Relaxed structures from a DFT study of Au substituting for Si at the Σ13 (510)[001] symmetric tilt grain boundary in diamond-cubic Si

They can include metastable forms and reference structures, such as a clean host or a free molecule. Learned potentials proposed many of the starting structures, and made any amorphous part.

A periodic cell (AuSi231, net moment 1 μB), relaxed in r2SCAN:
232
Lattice="10.8885 0 0 5.4442 13.8801 0 0 0 31.4618" pbc="T T T"
Si 5.044 6.424 0.219
Si 10.488 6.423 0.22
Si 5.801 10.143 0.287
Si 11.245 10.143 0.286
Si 4.025 8.535 0.519
Si 9.469 8.535 0.518
Si 3.291 4.963 0.941
Si 8.735 4.962 0.942
Si 5.906 2.293 1.015
Si 11.348 2.293 1.015
Si 6.968 6.303 1.738
Si 12.413 6.303 1.739
Si 8.001 12.914 1.995
Si 13.446 12.915 1.996
Si 6.305 11.193 2.313
Si 11.75 11.195 2.312
Si 4.545 3.694 2.413
Si 9.987 3.694 2.416
Si 8.4 8.024 2.611
Si 13.845 8.024 2.612
Si 1.577 1.038 2.751
Si 7.024 1.04 2.753
Si 9.873 12.28 3.325
Si 15.317 12.279 3.326
Si 5.808 5.306 3.489
Si 11.252 5.305 3.49
Si 3.053 2.57 3.845
Si 7.232 9.671 3.837
Si 12.676 9.672 3.836
Si 8.497 2.574 3.854
Si 4.372 6.987 4.297
Si 9.814 6.986 4.295
Si 0.252 0.055 4.418
Si 5.7 0.055 4.419
Si 1.768 4.223 4.979
Si 7.206 4.226 4.985
Si 8.602 11.183 4.985
Si 14.047 11.181 4.988
Si 5.789 8.578 5.37
Si 11.23 8.579 5.366
Si 4.372 1.597 5.534
Si 9.821 1.599 5.541
Si 3.078 5.904 5.959
Si 8.522 5.907 5.962
Si 7.146 12.813 5.952
Si 12.595 12.813 5.955
Si 5.781 3.192 6.556
Si 11.241 3.19 6.558
Si 4.5 10.134 6.579
Si 9.942 10.136 6.574
Si 7.137 7.506 7.011
Si 12.579 7.501 7
Si 3.042 0.495 7.105
Si 8.488 0.496 7.113
Si 9.886 4.846 7.548
Si 4.428 4.846 7.559
Si 5.82 11.773 7.618
Si 11.266 11.769 7.616
Si 8.543 9.071 8.132
Si 13.986 9.053 8.125
Si 1.706 2.102 8.16
Si 7.132 2.098 8.151
Si 5.764 6.449 8.619
Si 11.208 6.46 8.612
Si 9.852 13.327 8.724
Si 15.302 13.33 8.736
Si 8.511 3.745 9.116
Si 3.064 3.756 9.151
Si 7.219 10.711 9.18
Si 12.666 10.691 9.166
Si 5.788 1.04 9.765
Si 11.249 1.05 9.773
Si 4.428 8.003 9.787
Si 9.878 8.022 9.783
Si 7.139 5.351 10.149
Si 12.539 5.35 10.171
Si 13.954 12.248 10.374
Si 8.512 12.28 10.39
Si 4.479 2.728 10.734
Si 9.891 2.711 10.711
Si 5.876 9.641 10.754
Si 11.334 9.645 10.762
Si 2.987 6.852 11.328
Si 8.416 6.904 11.306
Si 12.525 13.842 11.433
Si 1.654 0.018 11.476
Si 5.837 4.342 11.816
Si 11.138 4.397 11.805
Si 4.51 11.147 11.906
Si 9.955 11.162 11.908
Si 8.524 1.632 12.242
Si 3.066 1.768 12.302
Si 7.148 8.543 12.412
Si 12.605 8.522 12.413
Si 4.379 5.814 12.914
Si 9.731 5.92 12.969
Si 5.684 12.801 13.126
Si 11.106 12.832 13.127
Si 7.269 3.248 13.319
Si 1.696 3.397 13.305
Si 9.031 9.629 13.43
Si 14.486 9.598 13.423
Si 5.284 7.849 13.737
Si 10.732 7.903 13.748
Si 9.688 0.631 13.986
Si 4.245 0.701 14.011
Si 8.627 4.655 14.702
Si 6.019 2.021 14.836
Si 11.433 2.008 14.774
Au 3.22 4.631 14.775
Si 6.753 12.302 15.22
Si 12.193 12.292 15.208
Si 13.965 10.661 15.441
Si 7.771 0.522 15.516
Si 2.306 0.551 15.502
Si 8.529 10.688 15.453
Si 10.439 3.688 16.039
Si 5.862 7.439 15.958
Si 11.302 7.407 15.956
Si 5.187 3.84 16.065
Si 12.218 5.233 16.278
Si 6.952 5.368 16.294
Si 7.601 8.922 16.67
Si 13.042 8.893 16.669
Si 4.979 11.579 16.743
Si 10.433 11.59 16.75
Si 3.919 7.548 17.463
Si 9.382 7.598 17.485
Si 8.311 0.94 17.744
Si 2.895 0.992 17.711
Si 4.611 2.707 18.038
Si 9.99 2.658 18.07
Si 6.339 10.179 18.146
Si 11.802 10.183 18.141
Si 2.464 5.827 18.33
Si 7.978 5.886 18.378
Si 14.754 12.825 18.487
Si 9.299 12.852 18.473
Si 1.016 1.602 19.049
Si 6.454 1.594 19.076
Si 5.071 8.562 19.215
Si 10.541 8.588 19.232
Si 3.655 4.209 19.57
Si 9.105 4.209 19.589
Si 7.829 11.312 19.578
Si 13.284 11.299 19.586
Si 6.521 6.9 20.037
Si 11.961 6.892 20.035
Si 16.081 13.824 20.144
Si 10.619 13.821 20.153
Si 2.284 2.697 20.716
Si 7.727 2.699 20.728
Si 14.571 9.649 20.718
Si 9.122 9.664 20.716
Si 5.099 5.306 21.101
Si 10.549 5.302 21.114
Si 6.507 12.279 21.271
Si 11.95 12.277 21.266
Si 3.731 1.064 21.687
Si 9.186 1.065 21.681
Si 7.809 7.985 21.7
Si 13.254 7.976 21.701
Si 6.383 3.746 22.31
Si 11.839 3.745 22.311
Si 5.096 10.686 22.299
Si 10.539 10.688 22.301
Si 3.755 6.384 22.742
Si 9.195 6.387 22.743
Si 7.838 13.382 22.841
Si 13.285 13.383 22.832
Si 5.061 2.108 23.346
Si 10.511 2.108 23.345
Si 6.458 9.04 23.303
Si 11.898 9.036 23.3
Si 2.347 4.827 23.857
Si 7.784 4.828 23.854
Si 9.178 11.779 23.897
Si 14.621 11.778 23.892
Si 5.121 7.434 24.359
Si 10.563 7.433 24.36
Si 1.028 0.548 24.459
Si 6.474 0.549 24.453
Si 3.665 3.188 24.895
Si 9.109 3.19 24.89
Si 7.818 10.13 24.898
Si 13.261 10.128 24.894
Si 6.458 5.87 25.517
Si 11.903 5.87 25.515
Si 5.081 12.835 25.497
Si 10.529 12.837 25.498
Si 3.784 8.536 25.924
Si 9.228 8.536 25.926
Si 2.373 1.631 26.096
Si 7.818 1.632 26.092
Si 5.005 4.238 26.482
Si 10.448 4.238 26.479
Si 6.398 11.16 26.477
Si 11.843 11.159 26.476
Si 7.908 6.993 27.048
Si 13.353 6.993 27.048
Si 3.793 0.04 27.165
Si 9.235 0.04 27.164
Si 6.377 2.726 27.627
Si 11.819 2.727 27.627
Si 5.109 9.509 27.611
Si 10.554 9.51 27.611
Si 7.797 12.242 27.972
Si 13.241 12.242 27.972
Si 3.733 5.337 28.14
Si 9.178 5.337 28.14
Si 6.582 7.977 28.712
Si 12.027 7.977 28.712
Si 10.648 1.08 28.849
Si 5.205 1.08 28.85
Si 9.062 10.633 29.047
Si 14.507 10.633 29.047
Si 1.856 4.251 29.151
Si 7.301 4.251 29.151
Si 5.604 5.972 29.468
Si 11.049 5.972 29.468
Si 6.637 13.241 29.723
Si 12.082 13.24 29.724
Si 7.7 9.233 30.447
Si 13.145 9.233 30.448
Si 4.87 11.902 30.521
Si 10.314 11.902 30.521
Si 4.137 1.594 30.944
Si 9.58 1.594 30.942
Si 2.361 3.202 31.177
Si 7.806 3.203 31.177
Si 8.561 13.363 31.244
Si 14.006 13.363 31.244

A periodic cell (AuSi231, net moment 1 μB), relaxed in r2SCAN:
232
Lattice="10.8885 0 0 5.4442 13.8801 0 0 0 31.4618" pbc="T T T"
Si 5.046 6.422 0.223
Si 10.49 6.422 0.222
Si 5.8 10.143 0.288
Si 11.245 10.142 0.289
Si 4.025 8.533 0.522
Si 9.47 8.532 0.524
Si 3.294 4.96 0.948
Si 8.738 4.96 0.945
Si 5.908 2.291 1.019
Si 11.353 2.292 1.02
Si 6.971 6.299 1.746
Si 12.415 6.3 1.745
Si 8.007 12.914 1.997
Si 13.45 12.912 2
Si 6.31 11.191 2.315
Si 11.755 11.187 2.319
Si 4.548 3.692 2.422
Si 9.99 3.693 2.42
Si 8.407 8.018 2.622
Si 13.848 8.02 2.619
Si 1.587 1.039 2.757
Si 7.029 1.038 2.756
Si 9.88 12.28 3.327
Si 15.323 12.278 3.33
Si 5.814 5.302 3.5
Si 11.258 5.301 3.498
Si 7.237 9.669 3.841
Si 12.68 9.664 3.85
Si 3.061 2.57 3.864
Si 8.502 2.571 3.859
Si 4.375 6.983 4.305
Si 9.821 6.979 4.313
Si 0.262 0.054 4.423
Si 5.705 0.056 4.424
Si 1.769 4.221 4.995
Si 7.214 4.222 4.999
Si 8.611 11.181 4.986
Si 14.052 11.181 4.992
Si 5.795 8.574 5.375
Si 11.241 8.565 5.39
Si 9.829 1.599 5.544
Si 4.39 1.601 5.553
Si 3.086 5.898 5.973
Si 8.532 5.896 5.984
Si 7.162 12.814 5.955
Si 12.6 12.815 5.959
Si 5.803 3.192 6.588
Si 11.24 3.189 6.577
Si 4.506 10.133 6.58
Si 9.949 10.135 6.578
Si 7.141 7.496 7.015
Si 12.587 7.479 7.035
Si 3.054 0.497 7.118
Si 8.498 0.498 7.114
Si 4.436 4.846 7.579
Si 9.882 4.832 7.591
Si 5.835 11.771 7.614
Si 11.27 11.773 7.619
Si 8.551 9.058 8.125
Si 13.996 9.053 8.129
Si 1.712 2.1 8.174
Si 7.17 2.102 8.185
Si 5.775 6.45 8.635
Si 11.222 6.422 8.664
Si 9.864 13.332 8.741
Si 15.32 13.335 8.725
Si 8.535 3.745 9.203
Si 3.071 3.751 9.169
Si 7.229 10.696 9.169
Si 12.673 10.694 9.162
Si 5.816 1.043 9.784
Si 11.255 1.048 9.786
Si 4.434 8.014 9.792
Si 9.881 8.009 9.779
Si 7.11 5.346 10.2
Si 12.552 5.313 10.252
Si 8.509 12.262 10.381
Si 13.977 12.253 10.354
Si 4.485 2.724 10.742
Si 11.331 9.64 10.745
Si 9.955 2.715 10.803
Si 5.888 9.651 10.758
Si 2.982 6.891 11.329
Si 8.433 6.894 11.309
Si 12.577 13.84 11.438
Si 7.088 13.854 11.465
Si 5.767 4.377 11.874
Si 4.516 11.173 11.9
Si 9.963 11.153 11.889
Si 11.257 4.323 11.997
Si 3.115 1.636 12.265
Si 8.548 1.645 12.302
Si 7.166 8.55 12.409
Si 12.602 8.552 12.411
Si 4.323 5.928 12.986
Si 9.754 5.919 12.982
Si 11.186 12.768 13.093
Si 5.658 12.835 13.153
Si 7.25 3.269 13.315
Si 9.038 9.634 13.415
Si 14.475 9.648 13.419
Si 1.951 3.251 13.458
Si 5.289 7.937 13.738
Si 10.729 7.922 13.736
Si 4.335 0.593 13.943
Si 9.59 0.612 14.109
Si 8.536 4.743 14.693
Si 6 2.005 14.787
Si 3.231 4.726 14.769
Au 11.483 1.915 14.908
Si 6.76 12.27 15.206
Si 12.164 12.252 15.219
Si 2.463 0.442 15.407
Si 8.506 10.647 15.444
Si 7.673 0.494 15.543
Si 13.972 10.688 15.453
Si 10.389 3.813 15.888
Si 5.08 3.754 16.037
Si 5.797 7.483 15.961
Si 11.27 7.486 15.951
Si 12.253 5.361 16.224
Si 6.814 5.387 16.259
Si 7.571 8.91 16.682
Si 13.026 8.937 16.676
Si 4.985 11.602 16.749
Si 10.394 11.561 16.743
Si 3.882 7.584 17.474
Si 9.348 7.585 17.472
Si 2.884 0.965 17.659
Si 8.3 0.961 17.726
Si 10.005 2.685 17.94
Si 4.567 2.687 18.044
Si 6.327 10.19 18.151
Si 11.769 10.19 18.153
Si 2.445 5.854 18.331
Si 7.917 5.867 18.336
Si 9.287 12.84 18.465
Si 14.736 12.844 18.479
Si 0.999 1.607 18.981
Si 6.441 1.602 19.059
Si 5.058 8.576 19.221
Si 10.507 8.578 19.225
Si 9.098 4.202 19.519
Si 3.633 4.216 19.556
Si 7.82 11.313 19.582
Si 13.264 11.312 19.582
Si 6.503 6.9 20.026
Si 11.943 6.897 20.029
Si 10.61 13.824 20.136
Si 16.071 13.844 20.122
Si 2.258 2.692 20.677
Si 7.727 2.705 20.699
Si 9.109 9.663 20.717
Si 14.552 9.661 20.717
Si 5.082 5.308 21.09
Si 10.523 5.297 21.08
Si 6.492 12.296 21.259
Si 11.936 12.286 21.264
Si 3.715 1.07 21.664
Si 9.176 1.073 21.668
Si 7.793 7.984 21.692
Si 13.238 7.982 21.693
Si 11.819 3.741 22.282
Si 6.382 3.753 22.289
Si 5.084 10.698 22.292
Si 10.529 10.691 22.297
Si 3.741 6.388 22.733
Si 9.182 6.383 22.725
Si 7.829 13.389 22.83
Si 13.277 13.39 22.825
Si 5.054 2.113 23.323
Si 10.499 2.112 23.335
Si 6.444 9.045 23.294
Si 11.889 9.04 23.296
Si 2.331 4.823 23.835
Si 7.775 4.83 23.846
Si 9.167 11.784 23.889
Si 14.611 11.785 23.888
Si 10.552 7.43 24.347
Si 6.463 0.555 24.443
Si 5.109 7.437 24.351
Si 1.019 0.554 24.451
Si 3.659 3.192 24.879
Si 9.1 3.193 24.883
Si 7.808 10.131 24.889
Si 13.253 10.132 24.889
Si 6.449 5.875 25.508
Si 11.894 5.868 25.502
Si 5.075 12.839 25.493
Si 10.521 12.841 25.491
Si 3.776 8.539 25.92
Si 9.22 8.536 25.916
Si 2.369 1.634 26.087
Si 7.809 1.634 26.085
Si 4.997 4.24 26.472
Si 10.442 4.239 26.474
Si 6.393 11.162 26.473
Si 11.837 11.163 26.472
Si 7.901 6.994 27.043
Si 13.345 6.992 27.039
Si 3.787 0.042 27.16
Si 9.229 0.043 27.16
Si 6.369 2.729 27.621
Si 11.815 2.729 27.622
Si 5.104 9.51 27.607
Si 10.548 9.509 27.604
Si 7.794 12.242 27.969
Si 13.237 12.242 27.97
Si 3.728 5.338 28.135
Si 9.172 5.338 28.136
Si 6.578 7.978 28.71
Si 12.022 7.977 28.707
Si 5.202 1.081 28.847
Si 10.646 1.081 28.847
Si 9.061 10.632 29.045
Si 14.504 10.633 29.046
Si 1.853 4.251 29.15
Si 7.297 4.25 29.149
Si 5.6 5.972 29.468
Si 11.045 5.973 29.467
Si 6.636 13.24 29.721
Si 12.08 13.241 29.723
Si 7.7 9.231 30.448
Si 13.143 9.231 30.446
Si 4.869 11.9 30.52
Si 10.314 11.9 30.521
Si 4.137 1.594 30.944
Si 9.582 1.593 30.945
Si 2.362 3.204 31.178
Si 7.806 3.203 31.177
Si 8.561 13.363 31.243
Si 14.005 13.362 31.245

A periodic cell (AuSi231, net moment 1 μB), relaxed in r2SCAN:
232
Lattice="10.8885 0 0 5.4442 13.8801 0 0 0 31.4618" pbc="T T T"
Si 5.047 6.422 0.219
Si 10.492 6.423 0.22
Si 5.802 10.143 0.286
Si 11.247 10.143 0.283
Si 4.028 8.532 0.523
Si 9.472 8.534 0.518
Si 3.295 4.96 0.941
Si 8.739 4.96 0.942
Si 5.909 2.291 1.014
Si 11.353 2.292 1.013
Si 6.972 6.299 1.739
Si 12.417 6.299 1.74
Si 8.007 12.91 1.993
Si 13.453 12.911 1.992
Si 6.311 11.188 2.312
Si 11.759 11.189 2.308
Si 4.548 3.691 2.415
Si 9.993 3.692 2.415
Si 8.406 8.018 2.611
Si 13.852 8.014 2.62
Si 1.585 1.036 2.748
Si 7.031 1.037 2.749
Si 9.883 12.275 3.316
Si 15.325 12.277 3.322
Si 5.815 5.299 3.491
Si 11.26 5.3 3.492
Si 7.237 9.662 3.836
Si 12.683 9.666 3.836
Si 3.058 2.568 3.851
Si 8.504 2.569 3.852
Si 4.377 6.97 4.311
Si 9.822 6.98 4.297
Si 0.261 0.053 4.414
Si 5.705 0.052 4.411
Si 1.769 4.216 4.988
Si 7.215 4.22 4.986
Si 8.617 11.173 4.974
Si 14.056 11.177 4.982
Si 5.797 8.565 5.373
Si 11.243 8.569 5.367
Si 4.388 1.597 5.535
Si 9.831 1.598 5.539
Si 7.169 12.809 5.933
Si 12.6 12.809 5.942
Si 3.087 5.88 5.984
Si 8.532 5.896 5.964
Si 5.798 3.19 6.567
Si 11.242 3.19 6.573
Si 4.51 10.129 6.57
Si 9.951 10.126 6.569
Si 7.141 7.482 7.013
Si 12.588 7.487 7.006
Si 3.055 0.491 7.098
Si 8.49 0.494 7.099
Si 4.436 4.819 7.599
Si 9.881 4.844 7.571
Si 5.851 11.763 7.591
Si 11.275 11.764 7.604
Si 8.554 9.044 8.118
Si 13.999 9.044 8.116
Si 1.72 2.093 8.163
Si 7.155 2.103 8.161
Si 5.773 6.436 8.637
Si 11.222 6.449 8.629
Si 9.865 13.325 8.715
Si 15.33 13.32 8.685
Si 12.676 10.682 9.148
Si 3.076 3.716 9.208
Si 8.516 3.754 9.162
Si 7.237 10.684 9.154
Si 5.809 1.033 9.76
Si 11.244 1.044 9.75
Si 4.438 8.009 9.784
Si 9.879 8.013 9.788
Si 7.097 5.329 10.211
Si 12.558 5.344 10.193
Si 14.012 12.229 10.313
Si 8.528 12.243 10.355
Si 9.95 2.739 10.735
Si 5.894 9.643 10.746
Si 4.475 2.648 10.825
Si 11.331 9.659 10.751
Si 2.985 6.888 11.315
Si 8.419 6.891 11.317
Si 12.636 13.84 11.348
Si 7.059 13.794 11.411
Si 5.764 4.342 11.899
Si 11.223 4.393 11.874
Si 4.516 11.145 11.893
Si 10.001 11.22 11.906
Si 8.553 1.654 12.217
Si 2.997 1.564 12.289
Si 12.596 8.543 12.403
Si 7.169 8.56 12.408
Si 4.302 5.895 12.984
Si 9.74 5.916 12.983
Si 11.278 12.896 13.034
Si 5.674 12.794 13.122
Si 1.779 3.237 13.33
Si 7.263 3.22 13.327
Si 14.476 9.62 13.412
Si 9.047 9.678 13.413
Si 5.289 7.906 13.729
Si 10.719 7.927 13.735
Si 9.691 0.643 13.965
Au 4.198 0.504 14.104
Si 3.173 4.628 14.708
Si 8.598 4.669 14.718
Si 6.086 1.903 14.827
Si 11.355 2.045 14.808
Si 12.222 12.311 15.178
Si 6.758 12.355 15.22
Si 8.519 10.715 15.442
Si 13.975 10.674 15.436
Si 7.845 0.497 15.529
Si 2.204 0.661 15.537
Si 5.825 7.468 15.95
Si 11.285 7.47 15.945
Si 5.068 3.693 15.993
Si 10.472 3.795 16.039
Si 6.825 5.347 16.244
Si 12.296 5.354 16.247
Si 7.588 8.937 16.657
Si 13.032 8.933 16.673
Si 4.981 11.6 16.743
Si 10.429 11.626 16.721
Si 3.905 7.593 17.472
Si 9.351 7.589 17.457
Si 2.846 0.996 17.741
Si 8.34 0.98 17.746
Si 4.563 2.692 18.042
Si 10.016 2.713 18.062
Si 6.341 10.197 18.142
Si 11.777 10.213 18.134
Si 2.473 5.871 18.342
Si 7.91 5.868 18.336
Si 14.753 12.846 18.49
Si 9.291 12.866 18.461
Si 6.446 1.612 19.05
Si 0.998 1.627 19.086
Si 5.068 8.592 19.22
Si 10.511 8.595 19.208
Si 3.647 4.227 19.564
Si 9.081 4.232 19.578
Si 7.831 11.324 19.575
Si 13.268 11.32 19.583
Si 6.506 6.911 20.027
Si 11.948 6.915 20.024
Si 10.616 13.838 20.138
Si 16.067 13.838 20.158
Si 2.279 2.724 20.73
Si 7.714 2.71 20.715
Si 9.116 9.672 20.711
Si 14.558 9.671 20.716
Si 5.089 5.319 21.099
Si 10.531 5.325 21.102
Si 6.505 12.292 21.268
Si 11.938 12.295 21.265
Si 3.729 1.08 21.681
Si 9.168 1.079 21.684
Si 7.8 7.995 21.692
Si 13.242 7.992 21.693
Si 6.376 3.758 22.304
Si 11.822 3.768 22.311
Si 5.089 10.701 22.297
Si 10.533 10.699 22.296
Si 3.742 6.398 22.737
Si 9.186 6.402 22.74
Si 7.837 13.394 22.836
Si 13.273 13.395 22.835
Si 5.056 2.12 23.344
Si 10.502 2.122 23.341
Si 6.448 9.049 23.296
Si 11.893 9.048 23.297
Si 7.779 4.837 23.849
Si 2.335 4.842 23.857
Si 9.172 11.788 23.892
Si 14.614 11.79 23.89
Si 5.113 7.442 24.354
Si 10.557 7.444 24.358
Si 1.022 0.56 24.452
Si 6.465 0.559 24.456
Si 3.657 3.199 24.89
Si 9.102 3.2 24.889
Si 7.811 10.137 24.892
Si 13.256 10.137 24.891
Si 6.451 5.879 25.511
Si 11.895 5.882 25.517
Si 5.078 12.845 25.494
Si 10.523 12.843 25.497
Si 3.779 8.544 25.921
Si 9.222 8.545 25.923
Si 2.369 1.638 26.091
Si 7.814 1.639 26.092
Si 5 4.245 26.478
Si 10.444 4.246 26.478
Si 6.394 11.167 26.473
Si 11.84 11.166 26.475
Si 7.904 6.999 27.044
Si 13.349 7.001 27.047
Si 3.788 0.046 27.162
Si 9.233 0.046 27.162
Si 6.371 2.733 27.625
Si 11.815 2.732 27.624
Si 5.107 9.515 27.607
Si 10.551 9.515 27.609
Si 7.795 12.246 27.97
Si 13.24 12.245 27.971
Si 3.73 5.343 28.138
Si 9.174 5.343 28.139
Si 6.58 7.982 28.709
Si 12.024 7.982 28.712
Si 5.204 1.083 28.847
Si 10.648 1.083 28.847
Si 9.061 10.636 29.046
Si 14.507 10.635 29.047
Si 1.855 4.254 29.149
Si 7.299 4.255 29.15
Si 5.603 5.976 29.467
Si 11.048 5.976 29.467
Si 6.637 13.243 29.722
Si 12.082 13.243 29.722
Si 7.701 9.234 30.446
Si 13.146 9.233 30.448
Si 4.872 11.902 30.52
Si 10.316 11.903 30.519
Si 4.138 1.594 30.942
Si 9.582 1.595 30.941
Si 2.364 3.203 31.174
Si 7.808 3.204 31.175
Si 8.562 13.363 31.241
Si 14.008 13.364 31.241
